Relaxed structures from a DFT study of Re at the coincidence interface of Mo(110) with Ta-terminated WC-type TaN(0001)

They can include metastable forms and reference structures, such as a clean host or a free molecule. Learned potentials proposed many of the starting structures, and made any amorphous part.

A periodic cell (Mo89N42ReTa56), relaxed in r2SCAN with the first 43 atoms held:
188
Lattice="0 7.7175 0 -13.6428 0 0 -0.8689 -1.413 24.5561" pbc="T T T"
Mo -1.758 2.197 0.004
N -2.921 0.584 20.647
N -0.978 2.755 20.648
N -3.889 3.339 20.65
N -1.952 5.534 20.647
N -7.773 -1.166 20.66
N -10.701 -0.664 20.681
N -13.643 -0.034 20.654
N -5.828 1.098 20.654
N -8.746 1.564 20.668
N -11.68 2.104 20.679
N -6.8 3.826 20.656
N -9.723 4.302 20.677
N -12.662 4.89 20.669
N -4.857 6.083 20.653
Ta -3.247 -0.994 22.13
Ta -6.16 -0.54 22.134
Ta -9.056 -0.163 22.14
Ta -11.999 0.39 22.127
Ta -1.297 1.133 22.113
Ta -4.219 1.757 22.135
Ta -7.124 2.152 22.134
Ta -10.029 2.562 22.143
Ta -12.984 3.204 22.12
Ta -2.275 3.939 22.121
Ta -5.192 4.478 22.135
Ta -8.088 4.849 22.136
Ta -11.01 5.319 22.138
Ta -13.963 6.031 22.116
Mo -5.319 0.777 24.472
Mo -13.533 0.854 24.507
Mo -8.064 0.914 24.455
Mo -10.793 0.975 24.521
Mo -3.522 3.332 24.538
Mo -14.448 3.413 24.513
Mo -6.231 3.389 24.458
Mo -11.696 3.512 24.545
Mo -8.98 3.528 24.464
Mo -4.416 5.9 24.501
Mo -12.614 6.034 24.532
Mo -7.147 6.01 24.453
Mo -1.721 5.962 24.546
Mo -9.89 6.125 24.488
Mo -8.102 1.011 2.149
Mo -5.386 0.982 2.139
Mo -6.292 3.565 2.134
Mo -7.196 6.149 2.138
Mo -13.562 0.985 2.218
Mo -10.834 1.015 2.184
Mo -2.659 0.965 2.18
Mo -3.572 3.541 2.169
Mo -0.827 3.546 2.203
Mo -11.747 3.58 2.202
Mo -9.008 3.587 2.16
Mo -12.656 6.142 2.217
Mo -4.481 6.119 2.152
Mo -1.741 6.112 2.19
Mo -9.919 6.161 2.172
Mo -12.65 2.279 4.409
Mo -9.919 2.288 4.406
Mo -7.204 2.284 4.387
Mo -4.483 2.27 4.386
Mo -1.752 2.273 4.407
Mo -5.392 4.848 4.384
Mo -2.664 4.841 4.397
Mo -13.567 4.851 4.411
Mo -10.825 4.857 4.409
Mo -8.108 4.859 4.393
Mo -11.735 7.427 4.41
Mo -9.012 7.434 4.398
Mo -6.299 7.425 4.385
Mo -3.573 7.413 4.391
Mo -0.839 7.422 4.41
Mo -13.558 0.991 6.63
Mo -10.828 1.005 6.643
Mo -8.11 0.996 6.65
Mo -5.391 0.983 6.636
Mo -2.664 0.986 6.624
Mo -11.738 3.573 6.642
Mo -6.299 3.56 6.643
Mo -3.576 3.558 6.622
Mo -0.835 3.561 6.623
Mo -12.645 6.14 6.634
Mo -7.204 6.136 6.647
Mo -4.484 6.127 6.627
Mo -1.749 6.133 6.627
Mo -9.016 3.573 6.654
Mo -9.923 6.148 6.653
Mo -3.566 -0.323 8.846
Mo -0.831 -0.299 8.82
Mo -1.739 2.266 8.82
Mo -2.652 4.828 8.834
Mo -13.569 4.864 8.835
Mo -11.739 -0.271 8.866
Mo -9.012 -0.279 8.899
Mo -6.295 -0.31 8.882
Mo -12.659 2.299 8.852
Mo -9.921 2.301 8.893
Mo -7.201 2.271 8.896
Mo -4.48 2.251 8.852
Mo -5.39 4.827 8.866
Mo -10.829 4.877 8.879
Mo -8.108 4.858 8.904
Mo -2.67 0.932 11.029
Mo -3.571 3.468 11.032
Re -12.655 6.199 11.037
Mo -5.364 0.883 11.097
Mo -13.574 0.99 11.069
Mo -8.101 1.001 11.134
Mo -10.847 1.103 11.092
Mo -6.272 3.484 11.121
Mo -9.02 3.623 11.131
Mo -0.841 3.559 11.085
Mo -11.756 3.674 11.065
Mo -4.468 6.023 11.063
Mo -7.18 6.098 11.13
Mo -1.758 6.104 11.057
Mo -9.941 6.24 11.122
Ta -10.032 2.578 13.45
Ta -11.01 5.314 13.443
Ta -6.167 -0.503 13.458
Ta -9.06 -0.135 13.455
Ta -11.992 0.355 13.455
Ta -1.301 1.098 13.477
Ta -4.224 1.767 13.457
Ta -7.134 2.191 13.459
Ta -12.978 3.148 13.47
Ta -2.275 3.918 13.475
Ta -5.196 4.506 13.456
Ta -8.098 4.884 13.457
Ta -13.944 5.992 13.453
Ta -3.248 6.712 13.464
N -10.698 -0.664 14.912
N -13.638 -0.057 14.925
N -2.925 0.581 14.944
N -5.83 1.111 14.939
N -8.747 1.577 14.93
N -11.676 2.09 14.909
N -0.976 2.74 14.94
N -3.893 3.343 14.942
N -6.802 3.841 14.938
N -9.723 4.31 14.92
N -12.658 4.87 14.906
N -1.951 5.525 14.94
N -4.86 6.092 14.94
N -7.774 6.567 14.937
Ta -12.008 0.476 16.347
Ta -10.059 2.679 16.348
Ta -12.982 3.248 16.349
Ta -11.034 5.432 16.345
Ta -13.959 6.022 16.347
Ta -6.162 -0.566 16.354
Ta -9.084 -0.066 16.351
Ta -1.291 1.08 16.353
Ta -4.216 1.657 16.354
Ta -7.136 2.174 16.353
Ta -2.267 3.852 16.355
Ta -5.19 4.407 16.353
Ta -8.11 4.911 16.352
Ta -3.241 6.617 16.354
N -10.708 -0.624 17.795
N -13.632 -0.042 17.792
N -2.915 0.549 17.795
N -5.835 1.085 17.797
N -8.758 1.592 17.798
N -11.682 2.137 17.794
N -0.964 2.732 17.794
N -3.889 3.307 17.796
N -6.809 3.827 17.797
N -9.733 4.34 17.796
N -12.657 4.905 17.792
N -1.939 5.502 17.794
N -4.862 6.057 17.796
N -7.783 6.567 17.798
Ta -3.241 -1.1 19.236
Ta -6.162 -0.572 19.239
Ta -9.084 -0.071 19.243
Ta -12.008 0.482 19.24
Ta -1.291 1.085 19.234
Ta -4.215 1.655 19.238
Ta -7.135 2.167 19.24
Ta -10.059 2.678 19.244
Ta -12.983 3.254 19.238
Ta -2.267 3.854 19.235
Ta -5.189 4.403 19.239
Ta -8.11 4.905 19.241
Ta -11.034 5.434 19.243
Ta -13.958 6.029 19.235

A periodic cell (Mo89N42ReTa56), relaxed in r2SCAN with the first 43 atoms held:
188
Lattice="0 7.7175 0 -13.6428 0 0 -0.8689 -1.413 24.5561" pbc="T T T"
Mo -1.758 2.197 0.004
N -2.921 0.584 20.647
N -0.978 2.755 20.648
N -3.889 3.339 20.65
N -1.952 5.534 20.647
N -7.773 -1.166 20.66
N -10.701 -0.664 20.681
N -13.643 -0.034 20.654
N -5.828 1.098 20.654
N -8.746 1.564 20.668
N -11.68 2.104 20.679
N -6.8 3.826 20.656
N -9.723 4.302 20.677
N -12.662 4.89 20.669
N -4.857 6.083 20.653
Ta -3.247 -0.994 22.13
Ta -6.16 -0.54 22.134
Ta -9.056 -0.163 22.14
Ta -11.999 0.39 22.127
Ta -1.297 1.133 22.113
Ta -4.219 1.757 22.135
Ta -7.124 2.152 22.134
Ta -10.029 2.562 22.143
Ta -12.984 3.204 22.12
Ta -2.275 3.939 22.121
Ta -5.192 4.478 22.135
Ta -8.088 4.849 22.136
Ta -11.01 5.319 22.138
Ta -13.963 6.031 22.116
Mo -5.319 0.777 24.472
Mo -13.533 0.854 24.507
Mo -8.064 0.914 24.455
Mo -10.793 0.975 24.521
Mo -3.522 3.332 24.538
Mo -14.448 3.413 24.513
Mo -6.231 3.389 24.458
Mo -11.696 3.512 24.545
Mo -8.98 3.528 24.464
Mo -4.416 5.9 24.501
Mo -12.614 6.034 24.532
Mo -7.147 6.01 24.453
Mo -1.721 5.962 24.546
Mo -9.89 6.125 24.488
Mo -8.101 1.006 2.148
Mo -5.385 0.978 2.14
Mo -6.291 3.561 2.134
Mo -7.195 6.145 2.138
Mo -13.561 0.98 2.218
Mo -10.834 1.01 2.184
Mo -2.659 0.961 2.18
Mo -3.571 3.536 2.169
Mo -0.827 3.541 2.204
Mo -11.747 3.575 2.202
Mo -9.007 3.583 2.159
Mo -12.656 6.137 2.217
Mo -4.48 6.115 2.152
Mo -1.741 6.107 2.19
Mo -9.919 6.156 2.172
Mo -12.649 2.271 4.411
Mo -9.917 2.279 4.406
Mo -7.201 2.275 4.387
Mo -4.483 2.263 4.385
Mo -1.751 2.265 4.406
Mo -13.565 4.843 4.411
Mo -10.822 4.847 4.407
Mo -5.389 4.84 4.386
Mo -2.661 4.832 4.398
Mo -8.105 4.85 4.392
Mo -11.734 7.417 4.411
Mo -9.01 7.425 4.399
Mo -6.297 7.416 4.385
Mo -3.571 7.404 4.392
Mo -0.838 7.413 4.409
Mo -13.56 0.981 6.631
Mo -10.828 0.991 6.648
Mo -8.107 0.983 6.649
Mo -5.388 0.97 6.636
Mo -2.666 0.973 6.618
Mo -6.295 3.546 6.643
Mo -3.571 3.543 6.626
Mo -11.736 3.561 6.642
Mo -0.832 3.551 6.629
Mo -12.642 6.129 6.628
Mo -9.919 6.135 6.649
Mo -7.2 6.123 6.647
Mo -4.48 6.113 6.631
Mo -1.747 6.121 6.628
Mo -9.012 3.559 6.65
Mo -3.561 -0.336 8.848
Mo -0.833 -0.313 8.816
Mo -1.736 2.254 8.829
Mo -13.571 4.837 8.837
Mo -2.648 4.81 8.839
Mo -11.742 -0.288 8.864
Mo -9.007 -0.295 8.896
Mo -6.291 -0.324 8.883
Mo -4.477 2.235 8.856
Mo -12.658 2.283 8.851
Mo -9.914 2.285 8.888
Mo -7.196 2.257 8.896
Mo -8.101 4.842 8.9
Mo -5.385 4.812 8.869
Mo -10.823 4.858 8.876
Mo -2.663 0.91 11.03
Mo -3.564 3.445 11.031
Mo -12.652 6.165 11.044
Mo -5.356 0.869 11.102
Mo -13.575 0.988 11.069
Mo -8.095 0.992 11.133
Mo -10.839 1.088 11.086
Mo -6.267 3.473 11.123
Re -0.848 3.524 11.082
Mo -11.744 3.648 11.053
Mo -9.009 3.611 11.129
Mo -4.459 6.005 11.065
Mo -7.178 6.089 11.131
Mo -1.748 6.075 11.06
Mo -9.93 6.22 11.116
Ta -10.034 2.582 13.448
Ta -11.009 5.318 13.45
Ta -6.168 -0.506 13.458
Ta -9.063 -0.134 13.453
Ta -11.996 0.373 13.456
Ta -1.303 1.103 13.476
Ta -4.226 1.775 13.457
Ta -7.133 2.188 13.459
Ta -12.989 3.183 13.457
Ta -2.269 3.928 13.463
Ta -5.195 4.505 13.455
Ta -8.096 4.882 13.458
Ta -13.965 6.001 13.475
Ta -3.254 6.721 13.463
N -10.702 -0.659 14.911
N -13.642 -0.048 14.927
N -2.926 0.585 14.943
N -5.831 1.113 14.939
N -8.749 1.579 14.928
N -11.682 2.099 14.905
N -0.979 2.748 14.933
N -3.892 3.346 14.941
N -6.802 3.842 14.938
N -9.723 4.313 14.921
N -12.658 4.876 14.913
N -1.956 5.53 14.942
N -4.861 6.094 14.941
N -7.775 6.568 14.935
Ta -12.01 0.482 16.346
Ta -10.061 2.682 16.347
Ta -12.984 3.252 16.347
Ta -11.035 5.436 16.347
Ta -6.164 -0.564 16.354
Ta -9.086 -0.064 16.35
Ta -1.293 1.085 16.353
Ta -4.217 1.66 16.353
Ta -7.137 2.175 16.353
Ta -2.269 3.856 16.353
Ta -5.19 4.409 16.353
Ta -8.111 4.913 16.352
Ta -13.96 6.027 16.351
Ta -3.243 6.62 16.354
N -10.709 -0.621 17.795
N -13.633 -0.038 17.793
N -2.915 0.551 17.795
N -5.836 1.086 17.797
N -8.759 1.594 17.797
N -11.683 2.141 17.793
N -0.965 2.735 17.793
N -3.889 3.309 17.795
N -6.809 3.828 17.797
N -9.734 4.341 17.796
N -12.658 4.908 17.793
N -1.94 5.504 17.794
N -4.863 6.059 17.796
N -7.784 6.569 17.797
Ta -3.242 -1.099 19.236
Ta -6.162 -0.571 19.239
Ta -9.085 -0.07 19.243
Ta -12.009 0.484 19.24
Ta -1.292 1.087 19.233
Ta -4.216 1.656 19.238
Ta -7.136 2.167 19.24
Ta -10.06 2.679 19.244
Ta -12.983 3.256 19.238
Ta -2.267 3.856 19.235
Ta -5.189 4.404 19.239
Ta -8.11 4.906 19.241
Ta -11.035 5.436 19.243
Ta -13.959 6.03 19.236

A periodic cell (Mo89N42ReTa56), relaxed in r2SCAN with the first 43 atoms held:
188
Lattice="0 7.7175 0 -13.6428 0 0 -0.8689 -1.413 24.5561" pbc="T T T"
Mo -1.758 2.197 0.004
N -2.921 0.584 20.647
N -0.978 2.755 20.648
N -3.889 3.339 20.65
N -1.952 5.534 20.647
N -7.773 -1.166 20.66
N -10.701 -0.664 20.681
N -13.643 -0.034 20.654
N -5.828 1.098 20.654
N -8.746 1.564 20.668
N -11.68 2.104 20.679
N -6.8 3.826 20.656
N -9.723 4.302 20.677
N -12.662 4.89 20.669
N -4.857 6.083 20.653
Ta -3.247 -0.994 22.13
Ta -6.16 -0.54 22.134
Ta -9.056 -0.163 22.14
Ta -11.999 0.39 22.127
Ta -1.297 1.133 22.113
Ta -4.219 1.757 22.135
Ta -7.124 2.152 22.134
Ta -10.029 2.562 22.143
Ta -12.984 3.204 22.12
Ta -2.275 3.939 22.121
Ta -5.192 4.478 22.135
Ta -8.088 4.849 22.136
Ta -11.01 5.319 22.138
Ta -13.963 6.031 22.116
Mo -5.319 0.777 24.472
Mo -13.533 0.854 24.507
Mo -8.064 0.914 24.455
Mo -10.793 0.975 24.521
Mo -3.522 3.332 24.538
Mo -14.448 3.413 24.513
Mo -6.231 3.389 24.458
Mo -11.696 3.512 24.545
Mo -8.98 3.528 24.464
Mo -4.416 5.9 24.501
Mo -12.614 6.034 24.532
Mo -7.147 6.01 24.453
Mo -1.721 5.962 24.546
Mo -9.89 6.125 24.488
Mo -8.101 1.01 2.147
Mo -5.386 0.981 2.139
Mo -6.29 3.564 2.133
Mo -7.196 6.148 2.138
Mo -13.562 0.984 2.216
Mo -10.833 1.013 2.183
Mo -2.658 0.964 2.18
Mo -3.571 3.539 2.168
Mo -0.826 3.545 2.204
Mo -11.746 3.578 2.202
Mo -9.007 3.586 2.159
Mo -12.655 6.14 2.217
Mo -4.48 6.118 2.152
Mo -1.74 6.11 2.19
Mo -9.918 6.16 2.169
Mo -12.647 2.276 4.412
Mo -9.916 2.285 4.405
Mo -7.203 2.283 4.388
Mo -4.483 2.269 4.385
Mo -1.751 2.271 4.406
Mo -13.563 4.846 4.413
Mo -5.391 4.847 4.383
Mo -2.662 4.839 4.398
Mo -10.822 4.853 4.408
Mo -8.104 4.859 4.387
Mo -11.735 7.421 4.405
Mo -9.012 7.432 4.399
Mo -6.299 7.425 4.386
Mo -3.573 7.41 4.39
Mo -0.838 7.419 4.41
Mo -13.556 0.989 6.628
Mo -5.391 0.98 6.636
Mo -2.665 0.985 6.62
Mo -11.73 3.565 6.644
Mo -6.297 3.555 6.642
Mo -3.575 3.555 6.621
Mo -0.83 3.559 6.628
Mo -12.64 6.138 6.632
Mo -9.919 6.143 6.649
Mo -7.204 6.13 6.647
Mo -4.483 6.124 6.627
Mo -1.75 6.132 6.623
Mo -10.825 1.002 6.65
Mo -8.111 0.993 6.654
Mo -9.014 3.564 6.653
Mo -3.566 -0.328 8.843
Mo -0.833 -0.298 8.812
Mo -12.651 2.293 8.849
Mo -1.744 2.26 8.818
Mo -2.65 4.824 8.832
Mo -13.566 4.859 8.826
Mo -11.735 -0.267 8.864
Mo -9.011 -0.283 8.895
Mo -6.297 -0.318 8.881
Mo -4.476 2.245 8.852
Re -9.911 2.292 8.882
Mo -7.202 2.268 8.895
Mo -8.106 4.842 8.898
Mo -5.389 4.82 8.866
Mo -10.819 4.866 8.873
Mo -2.669 0.923 11.029
Mo -3.571 3.463 11.031
Mo -11.735 3.654 11.047
Mo -12.647 6.188 11.041
Mo -5.365 0.878 11.096
Mo -13.568 0.995 11.066
Mo -8.101 1.002 11.127
Mo -10.835 1.099 11.085
Mo -6.269 3.479 11.12
Mo -0.839 3.544 11.081
Mo -9.014 3.616 11.126
Mo -4.467 6.016 11.062
Mo -7.184 6.094 11.128
Mo -1.755 6.102 11.062
Mo -9.929 6.229 11.114
Ta -10.03 2.579 13.448
Ta -11.007 5.315 13.448
Ta -6.169 -0.503 13.457
Ta -9.062 -0.133 13.453
Ta -11.996 0.369 13.459
Ta -1.3 1.101 13.475
Ta -4.226 1.769 13.457
Ta -7.134 2.19 13.457
Ta -12.981 3.168 13.465
Ta -2.278 3.917 13.474
Ta -5.198 4.506 13.456
Ta -8.096 4.885 13.459
Ta -13.965 5.991 13.471
Ta -3.255 6.716 13.465
N -10.7 -0.662 14.911
N -13.641 -0.052 14.928
N -2.927 0.582 14.943
N -5.832 1.112 14.939
N -8.748 1.578 14.93
N -11.678 2.096 14.909
N -0.977 2.742 14.938
N -3.895 3.343 14.943
N -6.803 3.841 14.939
N -9.723 4.312 14.921
N -12.658 4.873 14.913
N -1.955 5.526 14.943
N -4.863 6.092 14.941
N -7.775 6.568 14.936
Ta -12.009 0.479 16.348
Ta -10.06 2.681 16.348
Ta -12.983 3.249 16.349
Ta -11.035 5.434 16.346
Ta -6.164 -0.565 16.354
Ta -9.085 -0.065 16.351
Ta -1.293 1.082 16.353
Ta -4.217 1.658 16.354
Ta -7.137 2.174 16.353
Ta -2.268 3.853 16.355
Ta -5.191 4.408 16.354
Ta -8.111 4.912 16.353
Ta -13.959 6.024 16.351
Ta -3.243 6.618 16.355
N -10.708 -0.623 17.795
N -13.633 -0.04 17.793
N -2.916 0.549 17.795
N -5.836 1.085 17.797
N -8.759 1.593 17.797
N -11.683 2.139 17.794
N -0.965 2.733 17.794
N -3.89 3.307 17.796
N -6.81 3.827 17.797
N -9.734 4.341 17.796
N -12.658 4.906 17.793
N -1.94 5.503 17.795
N -4.863 6.058 17.797
N -7.784 6.568 17.797
Ta -3.242 -1.1 19.237
Ta -6.162 -0.572 19.239
Ta -9.085 -0.07 19.243
Ta -12.008 0.483 19.24
Ta -1.292 1.086 19.234
Ta -4.216 1.655 19.238
Ta -7.136 2.167 19.24
Ta -10.059 2.678 19.244
Ta -12.983 3.255 19.238
Ta -2.267 3.855 19.235
Ta -5.189 4.404 19.239
Ta -8.11 4.905 19.242
Ta -11.034 5.435 19.243
Ta -13.959 6.03 19.236

A periodic cell (Mo89N42ReTa56), relaxed in r2SCAN with the first 43 atoms held:
188
Lattice="0 7.7175 0 -13.6428 0 0 -0.8689 -1.413 24.5561" pbc="T T T"
Mo -1.758 2.197 0.004
N -2.921 0.584 20.647
N -0.978 2.755 20.648
N -3.889 3.339 20.65
N -1.952 5.534 20.647
N -7.773 -1.166 20.66
N -10.701 -0.664 20.681
N -13.643 -0.034 20.654
N -5.828 1.098 20.654
N -8.746 1.564 20.668
N -11.68 2.104 20.679
N -6.8 3.826 20.656
N -9.723 4.302 20.677
N -12.662 4.89 20.669
N -4.857 6.083 20.653
Ta -3.247 -0.994 22.13
Ta -6.16 -0.54 22.134
Ta -9.056 -0.163 22.14
Ta -11.999 0.39 22.127
Ta -1.297 1.133 22.113
Ta -4.219 1.757 22.135
Ta -7.124 2.152 22.134
Ta -10.029 2.562 22.143
Ta -12.984 3.204 22.12
Ta -2.275 3.939 22.121
Ta -5.192 4.478 22.135
Ta -8.088 4.849 22.136
Ta -11.01 5.319 22.138
Ta -13.963 6.031 22.116
Mo -5.319 0.777 24.472
Mo -13.533 0.854 24.507
Mo -8.064 0.914 24.455
Mo -10.793 0.975 24.521
Mo -3.522 3.332 24.538
Mo -14.448 3.413 24.513
Mo -6.231 3.389 24.458
Mo -11.696 3.512 24.545
Mo -8.98 3.528 24.464
Mo -4.416 5.9 24.501
Mo -12.614 6.034 24.532
Mo -7.147 6.01 24.453
Mo -1.721 5.962 24.546
Mo -9.89 6.125 24.488
Mo -8.101 1.01 2.148
Mo -5.386 0.981 2.139
Mo -6.291 3.564 2.134
Mo -7.196 6.148 2.138
Mo -13.561 0.983 2.217
Mo -10.834 1.014 2.184
Mo -2.658 0.964 2.181
Mo -3.572 3.54 2.168
Mo -0.827 3.545 2.204
Mo -11.747 3.579 2.202
Mo -9.008 3.586 2.16
Mo -12.656 6.141 2.218
Mo -4.48 6.118 2.153
Mo -1.741 6.11 2.19
Mo -9.919 6.16 2.171
Mo -12.649 2.277 4.411
Mo -9.917 2.286 4.405
Mo -7.203 2.282 4.387
Mo -4.483 2.269 4.386
Mo -1.752 2.272 4.405
Mo -13.565 4.849 4.411
Mo -5.391 4.847 4.385
Mo -2.661 4.839 4.399
Mo -10.823 4.855 4.409
Mo -8.106 4.858 4.391
Mo -11.734 7.423 4.409
Mo -9.011 7.433 4.399
Mo -6.298 7.424 4.385
Mo -3.572 7.41 4.391
Mo -0.838 7.42 4.411
Mo -13.559 0.986 6.626
Mo -10.829 1 6.648
Mo -5.391 0.981 6.636
Mo -2.664 0.985 6.622
Mo -11.735 3.569 6.641
Mo -6.297 3.557 6.643
Mo -3.574 3.555 6.622
Mo -0.83 3.559 6.63
Mo -12.643 6.135 6.633
Mo -9.919 6.146 6.649
Mo -7.203 6.134 6.647
Mo -4.482 6.125 6.628
Mo -1.747 6.129 6.628
Mo -8.11 0.994 6.652
Mo -9.014 3.568 6.653
Mo -3.565 -0.325 8.844
Mo -0.831 -0.299 8.816
Mo -1.74 2.262 8.82
Mo -2.65 4.824 8.836
Mo -13.56 4.852 8.837
Mo -11.739 -0.275 8.867
Mo -9.012 -0.281 8.902
Mo -6.294 -0.314 8.882
Mo -4.479 2.247 8.853
Mo -12.654 2.295 8.856
Mo -9.919 2.299 8.89
Mo -7.2 2.27 8.899
Mo -5.388 4.825 8.865
Mo -10.82 4.871 8.873
Mo -8.104 4.852 8.901
Mo -2.667 0.927 11.031
Mo -3.572 3.465 11.033
Mo -12.652 6.175 11.048
Mo -5.363 0.878 11.099
Mo -13.569 1.004 11.066
Mo -8.1 0.998 11.133
Mo -10.849 1.106 11.098
Mo -6.266 3.48 11.121
Mo -0.84 3.546 11.078
Mo -9.019 3.621 11.133
Re -11.739 3.656 11.058
Mo -4.466 6.019 11.062
Mo -7.183 6.094 11.131
Mo -1.754 6.105 11.062
Mo -9.935 6.222 11.117
Ta -10.034 2.577 13.446
Ta -11.008 5.301 13.443
Ta -6.169 -0.504 13.457
Ta -9.064 -0.137 13.453
Ta -11.99 0.356 13.458
Ta -1.297 1.105 13.476
Ta -4.224 1.77 13.457
Ta -7.135 2.189 13.458
Ta -12.964 3.173 13.451
Ta -2.271 3.916 13.473
Ta -5.196 4.505 13.456
Ta -8.096 4.881 13.458
Ta -13.97 6 13.475
Ta -3.254 6.715 13.464
N -10.699 -0.665 14.911
N -13.64 -0.051 14.93
N -2.926 0.583 14.942
N -5.831 1.112 14.939
N -8.749 1.577 14.929
N -11.679 2.095 14.904
N -0.976 2.742 14.936
N -3.893 3.344 14.942
N -6.802 3.84 14.939
N -9.722 4.311 14.921
N -12.657 4.872 14.91
N -1.954 5.526 14.944
N -4.861 6.092 14.941
N -7.775 6.567 14.936
Ta -12.009 0.479 16.346
Ta -10.059 2.68 16.347
Ta -12.983 3.249 16.346
Ta -11.034 5.433 16.345
Ta -6.164 -0.566 16.354
Ta -9.085 -0.066 16.35
Ta -1.292 1.083 16.353
Ta -4.217 1.658 16.354
Ta -7.137 2.174 16.353
Ta -2.267 3.853 16.355
Ta -5.19 4.408 16.354
Ta -8.11 4.911 16.353
Ta -13.959 6.024 16.351
Ta -3.243 6.618 16.355
N -10.708 -0.624 17.795
N -13.632 -0.04 17.793
N -2.915 0.55 17.795
N -5.836 1.085 17.797
N -8.759 1.593 17.797
N -11.682 2.139 17.793
N -0.964 2.733 17.793
N -3.889 3.307 17.796
N -6.809 3.827 17.797
N -9.734 4.34 17.796
N -12.657 4.906 17.792
N -1.94 5.503 17.795
N -4.863 6.058 17.796
N -7.784 6.567 17.797
Ta -3.242 -1.1 19.237
Ta -6.162 -0.572 19.239
Ta -9.085 -0.071 19.243
Ta -12.008 0.483 19.24
Ta -1.292 1.086 19.234
Ta -4.215 1.655 19.238
Ta -7.136 2.167 19.24
Ta -10.059 2.678 19.244
Ta -12.983 3.255 19.237
Ta -2.267 3.855 19.235
Ta -5.189 4.403 19.239
Ta -8.11 4.905 19.241
Ta -11.034 5.435 19.243
Ta -13.959 6.03 19.236
